Relaxed point defects in Pr2Pd3Ge5 (Ibam)

Each is one defect in a periodic cell, named by the atoms that it adds and removes. Nearby atoms may have rearranged, and its site needn't be the most stable one. Unless it was free, the lattice is the bulk crystal's, which may come from another functional.

One interstitial H atom (Ge10HPd6Pr4), relaxed in r2SCAN with the lattice free:
21
Lattice="0.0075 -0.0276 -6.2608 5.0949 6.0323 -15.6317 5.0941 -6.0636 15.6189" pbc="T T T"
Pd 5.095 5.949 -20.264
Ge 5.124 3.249 -14.024
Ge 5.134 3.289 -10.875
Ge 8.663 1.223 -9.359
Pr 2.736 1.529 -9.353
Pd 6.241 1.657 -9.324
H 3.711 0.407 -7.373
Pr 7.482 1.517 -6.201
Ge 1.508 1.296 -6.147
Pd 3.948 1.712 -6.138
Ge 5.136 -0.04 -4.647
Ge 5.249 -0.144 -1.651
Pd 0.054 -0.009 -1.527
Pd 6.228 -1.73 0.043
Pr 2.752 -1.591 0.044
Ge 8.66 -1.351 0.005
Pd 4 -1.762 3.105
Pr 7.532 -1.626 3.108
Ge 1.585 -1.321 3.168
Ge 5.09 -3.33 4.74
Ge 5.111 -3.369 7.828
